Relaxed structures from a DFT study of one Al atom on free-standing monolayer 1H-TaS2 with two S vacancies, one in each face and as close as they can be

They can include metastable forms and reference structures, such as a clean host or a free molecule. Learned potentials proposed many of the starting structures, and made any amorphous part.

A slab (AlS30Ta16), relaxed in rev-vdW-DF2:
47
Lattice="13.3021 0 0 -6.6511 11.52 0 0 0 17" pbc="T T F"
S 6.634 0.012 6.676
S 10.041 0.035 6.698
S 1.638 2.813 6.675
S 11.641 2.806 6.697
S 4.968 2.877 6.703
S 8.332 2.87 6.69
S -0.018 5.766 6.707
S 3.32 5.763 6.654
S 6.644 5.779 6.704
S 9.957 5.769 6.676
S -1.701 8.662 6.732
S 1.649 8.652 6.705
S 5.034 8.695 6.676
S 3.255 0.021 6.774
S 8.259 8.691 6.773
Ta 11.73 0.908 8.236
Ta -0.003 3.795 8.248
Ta 6.67 3.827 8.247
Ta 3.312 3.867 8.238
Ta 1.691 6.706 8.248
Ta 4.957 6.717 8.239
Ta 3.36 9.625 8.248
Ta 1.569 0.959 8.258
Ta 5.033 0.971 8.27
Ta 8.278 0.957 8.253
Ta 9.963 3.87 8.253
Ta -1.697 6.706 8.265
Ta 8.328 6.678 8.27
Ta -3.354 9.615 8.316
Ta -0.003 9.636 8.265
Ta 6.605 9.681 8.258
S 10.05 0.029 9.794
S 1.645 2.829 9.816
S 11.652 2.802 9.795
S 4.967 2.9 9.806
S 8.331 2.871 9.817
S -0.003 5.755 9.799
S 3.327 5.758 9.83
S 6.624 5.768 9.805
S -1.659 8.638 9.834
S 1.665 8.645 9.801
S 5.023 8.68 9.815
S 6.664 0.013 9.853
S 9.971 5.742 9.852
S 3.35 0.013 9.956
S 8.315 8.612 9.957
Al -5.467 10.836 10.346

A slab (AlS30Ta16), relaxed in rev-vdW-DF2:
47
Lattice="13.3021 0 0 -6.6511 11.52 0 0 0 17" pbc="T T F"
S 8.027 3.139 6.218
S -0.323 11.341 6.506
S -3.325 6.085 6.551
S 4.835 2.952 6.814
S 6.531 5.919 6.82
S -1.657 8.625 6.834
S 3.19 0.01 6.881
S -5.058 8.772 6.906
S 3.298 5.803 6.986
S 1.535 2.738 7.116
S 0.058 5.647 7.06
S 1.801 8.65 7.059
S 5.06 8.869 7.11
S 3.257 11.512 7.231
S 11.633 2.821 7.484
Ta 7.877 1.169 7.582
Ta 9.679 4.12 7.752
Ta 4.944 1.018 8.33
Ta 6.659 3.882 8.254
Ta 8.265 6.736 8.346
Ta -1.639 6.745 8.4
Ta -0.014 9.581 8.372
Ta 3.316 3.857 8.526
Ta 4.978 6.782 8.523
Ta -3.31 9.599 8.46
Ta 1.805 0.811 8.646
Ta 1.721 6.697 8.614
Ta 6.841 9.637 8.647
Ta 0.177 3.818 8.835
Ta 3.446 9.601 8.806
Ta 10.447 1.391 9.095
S 8.511 2.729 9.49
S 6.851 0.111 9.637
S 9.988 5.551 9.72
S 5.106 2.88 9.928
S 6.716 5.711 9.939
S -1.61 8.626 9.986
S 3.401 5.748 10.127
S -4.87 8.555 10.079
S 1.612 8.713 10.132
S -3.141 11.482 10.086
S 1.84 2.773 10.237
S -0.066 5.822 10.163
S 5.174 8.592 10.212
Al 12.815 0.315 10.407
S -1.211 2.522 10.604
S 3.853 11.253 10.782

A slab (AlS30Ta16), relaxed in rev-vdW-DF2:
47
Lattice="13.3021 0 0 -6.6511 11.52 0 0 0 17" pbc="T T F"
S -1.617 2.951 6.227
S 8.325 3.11 6.155
S -0.111 11.377 6.244
S 1.706 2.854 6.39
S 4.966 2.921 6.372
S -3.302 5.853 6.38
S -1.639 8.627 6.448
S -3.368 11.517 6.391
S 0.082 5.83 6.455
S 3.378 5.855 6.503
S 6.638 5.894 6.46
S -5.022 8.703 6.495
S 1.846 8.772 6.723
S 5.004 8.87 6.769
S 10.137 0.055 7.272
Al 12.288 1.144 7.475
Ta 8.009 1.22 7.492
Ta 10.037 3.933 7.845
Ta 4.988 0.984 7.911
Ta 0.082 3.841 7.921
Ta 6.638 3.896 7.92
Ta 1.752 0.915 7.981
Ta 3.347 3.855 7.986
Ta -1.635 6.713 8.007
Ta 8.362 6.703 8.033
Ta -3.291 9.607 8.025
Ta -0.045 9.6 8.039
Ta 1.718 6.702 8.106
Ta 5.011 6.75 8.121
Ta 6.855 9.552 8.192
Ta 3.381 9.489 8.631
S 6.768 0.078 9.418
S 11.691 2.658 9.441
S 8.34 2.868 9.425
Ta 9.949 1.08 9.484
S 1.665 2.818 9.528
S 5.02 2.869 9.497
S 3.363 0.045 9.559
S 0.007 5.69 9.568
S 3.37 5.711 9.638
S 6.714 5.716 9.587
S 10.028 5.659 9.553
S -1.651 8.621 9.603
S -4.873 8.604 9.685
S 1.498 8.563 9.786
S 5.266 8.564 9.845
S 3.501 10.812 10.845

A slab (AlS30Ta16), relaxed in rev-vdW-DF2:
47
Lattice="13.3021 0 0 -6.6511 11.52 0 0 0 17" pbc="T T F"
S 0.02 11.472 6.647
S 4.994 2.828 6.704
S 8.347 2.829 6.705
S 0.024 5.676 6.736
S 3.348 5.704 6.685
S 6.673 5.747 6.696
S 9.996 5.708 6.678
S -1.64 8.579 6.707
S 1.692 8.577 6.706
S 5.071 8.641 6.7
S 8.276 8.645 6.698
S -3.378 11.493 6.677
S 3.422 11.493 6.675
S 1.671 2.77 6.781
S 11.674 2.768 6.78
Ta 5.038 0.89 8.237
Ta 8.315 0.891 8.234
Ta 6.672 3.817 8.248
Ta -3.325 9.575 8.247
Ta 0.032 9.59 8.246
Ta 3.381 9.582 8.25
Ta 6.678 9.659 8.236
Ta 1.639 0.838 8.261
Ta 11.708 0.838 8.26
Ta 0.022 3.765 8.321
Ta 3.383 3.832 8.277
Ta 9.967 3.836 8.269
Ta -1.664 6.644 8.269
Ta 1.712 6.651 8.272
Ta 4.995 6.651 8.259
Ta 8.357 6.652 8.257
S 5.018 2.812 9.808
S 8.329 2.814 9.802
S 0.023 5.725 9.843
S 6.674 5.743 9.818
S -1.642 8.601 9.798
S 1.691 8.599 9.804
S 5.067 8.657 9.797
S 8.279 8.655 9.795
S -3.354 11.494 9.814
S 0.023 11.483 9.831
S 3.398 11.494 9.815
S 3.364 5.729 9.857
S 9.981 5.729 9.856
S 1.706 2.852 9.96
S 11.636 2.855 9.957
Al 0.019 1.325 10.353

A slab (AlS30Ta16), relaxed in rev-vdW-DF2:
47
Lattice="13.3021 0 0 -6.6511 11.52 0 0 0 17" pbc="T T F"
S -3.303 5.802 6.648
S 6.678 0.045 6.679
S 3.274 0.067 6.7
S -1.621 2.846 6.676
S 1.673 2.845 6.702
S 4.982 2.905 6.698
S 8.347 2.912 6.705
S 0.04 5.802 6.707
S 3.356 5.804 6.688
S 6.669 5.817 6.705
S -5.02 8.735 6.679
S -1.628 8.687 6.707
S 1.719 8.697 6.736
S 10.061 0.061 6.78
S 5.059 8.722 6.782
Ta 1.597 0.943 8.237
Ta 6.657 3.869 8.25
Ta 10.008 3.91 8.236
Ta -1.667 6.734 8.248
Ta 8.37 6.746 8.238
Ta -3.331 9.648 8.248
Ta 5.041 0.991 8.258
Ta 8.285 1.006 8.271
Ta 11.748 0.997 8.26
Ta 0.014 3.838 8.251
Ta 3.359 3.903 8.262
Ta 1.717 6.748 8.274
Ta 4.996 6.71 8.278
Ta 0.035 9.675 8.269
Ta 3.371 9.654 8.322
Ta 6.717 9.718 8.261
S 3.266 0.059 9.796
S 1.658 2.839 9.799
S -1.633 2.865 9.816
S 4.986 2.905 9.818
S 8.351 2.935 9.806
S -3.31 5.795 9.833
S 0.021 5.791 9.806
S 6.696 5.805 9.81
S -5.01 8.713 9.813
S -1.647 8.678 9.8
S 1.676 8.674 9.845
S 6.652 0.047 9.857
S 3.342 5.779 9.858
S 9.969 0.051 9.957
S 5.004 8.653 9.96
Al 5.485 10.876 10.352

A slab (S30Ta16), relaxed in rev-vdW-DF2:
46
Lattice="13.3021 0 0 -6.6511 11.52 0 0 0 17" pbc="T T F"
S 10.039 0.005 6.949
S 1.645 2.778 6.947
S 8.333 2.842 6.944
S 11.644 2.778 6.945
S -0.001 5.727 6.945
S 3.32 5.732 6.916
S 9.974 5.731 6.906
S -1.669 8.617 6.94
S 1.665 8.619 6.94
S 5.043 8.664 6.947
S -0.005 11.492 6.902
S 3.251 0.002 6.952
S 4.963 2.845 6.952
S 6.646 5.752 6.96
S 8.248 8.662 6.95
Ta 1.613 0.903 8.499
Ta 5.036 0.913 8.5
Ta 8.263 0.916 8.5
Ta 11.678 0.907 8.499
Ta -0.01 3.784 8.499
Ta 3.324 3.846 8.5
Ta 6.666 3.792 8.5
Ta 9.971 3.852 8.5
Ta -1.686 6.684 8.5
Ta 1.679 6.69 8.5
Ta 4.953 6.678 8.5
Ta 8.359 6.667 8.5
Ta -3.338 9.575 8.5
Ta 0 9.595 8.5
Ta 3.342 9.589 8.5
Ta 6.65 9.627 8.5
S 3.251 0.002 10.047
S 4.963 2.845 10.048
S 6.646 5.752 10.04
S 10.04 0.005 10.05
S 1.645 2.779 10.052
S 8.333 2.842 10.056
S 11.644 2.778 10.054
S -0.002 5.726 10.054
S 3.319 5.732 10.084
S 9.975 5.731 10.094
S -1.669 8.617 10.06
S 1.665 8.619 10.06
S 5.043 8.663 10.053
S 8.248 8.662 10.05
S -0.005 11.492 10.098
